Relaxed surfaces of Sc3V6C8 (P-31m)

Miller indices refer to the conventional cell with roughly a = 5.2 Å, c = 7.5 Å. A slab's termination, or an adsorbate's site, needn't be the most stable one. Unless it was free, the lattice is the bulk crystal's, which may come from another functional.

A (2-1-12) slab (40 C, 15 Sc and 30 V atoms), relaxed in r2SCAN:
85
Lattice="9.1354 0 0 0 9.182 0 0 0 23.8546" pbc="T T F"
C 4.568 7.366 7.41
Sc 3.046 0.062 7.496
Sc 6.089 0.062 7.496
C 1.549 7.512 7.506
C 7.586 7.512 7.506
Sc 0 0.097 7.588
C 4.568 1.867 7.632
C 1.535 4.609 7.592
C 7.601 4.609 7.592
C 1.488 1.772 7.691
C 7.647 1.772 7.691
V 0 3.21 7.745
V 2.89 6.223 7.693
V 6.245 6.223 7.693
V 0 5.978 7.797
V 2.817 3.082 7.857
V 6.318 3.082 7.857
V 4.568 1.701 9.568
C 0 6.012 9.689
C 3.04 6.029 9.651
C 6.096 6.029 9.651
Sc 4.568 7.751 9.75
C 3.064 0.235 9.825
C 6.072 0.235 9.825
C 0 0.266 9.839
C 3.04 3.112 9.807
C 6.095 3.112 9.807
V 1.639 4.667 9.753
V 7.497 4.667 9.753
Sc 1.512 7.732 9.769
Sc 7.623 7.732 9.769
V 1.692 1.545 9.871
V 7.444 1.545 9.871
V 4.568 4.507 9.951
V 0 0.228 11.76
V 2.874 3.164 11.841
V 6.261 3.164 11.841
C 1.508 4.498 11.815
C 4.568 4.481 11.841
C 7.627 4.498 11.815
C 1.529 1.608 11.927
C 7.606 1.608 11.927
Sc 0 6.199 11.927
Sc 3.043 6.199 11.927
Sc 6.092 6.199 11.927
V 2.874 0.052 12.013
V 6.261 0.052 12.013
C 1.508 7.899 12.039
C 4.568 7.917 12.014
C 7.627 7.899 12.039
V 0 2.987 12.094
V 4.568 7.89 13.904
C 3.04 0.103 14.048
C 6.095 0.103 14.048
V 1.692 1.671 13.984
V 7.444 1.671 13.984
C 0 2.95 14.016
C 3.064 2.98 14.03
C 6.072 2.98 14.03
Sc 4.568 4.647 14.105
Sc 1.512 4.666 14.085
Sc 7.623 4.666 14.085
V 1.639 7.731 14.101
V 7.497 7.731 14.101
C 0 6.386 14.165
C 3.04 6.368 14.203
C 6.096 6.368 14.203
V 4.568 1.514 14.287
V 2.817 0.134 15.998
V 6.318 0.134 15.998
V 0 0.005 16.11
V 0 6.42 16.058
C 4.568 1.348 16.222
C 1.488 1.444 16.163
C 7.647 1.444 16.163
V 2.89 6.175 16.161
V 6.245 6.175 16.161
Sc 0 3.119 16.267
C 1.549 4.886 16.349
C 7.586 4.886 16.349
C 1.535 7.789 16.263
C 7.601 7.789 16.263
Sc 3.046 3.154 16.358
Sc 6.089 3.154 16.358
C 4.568 5.032 16.444
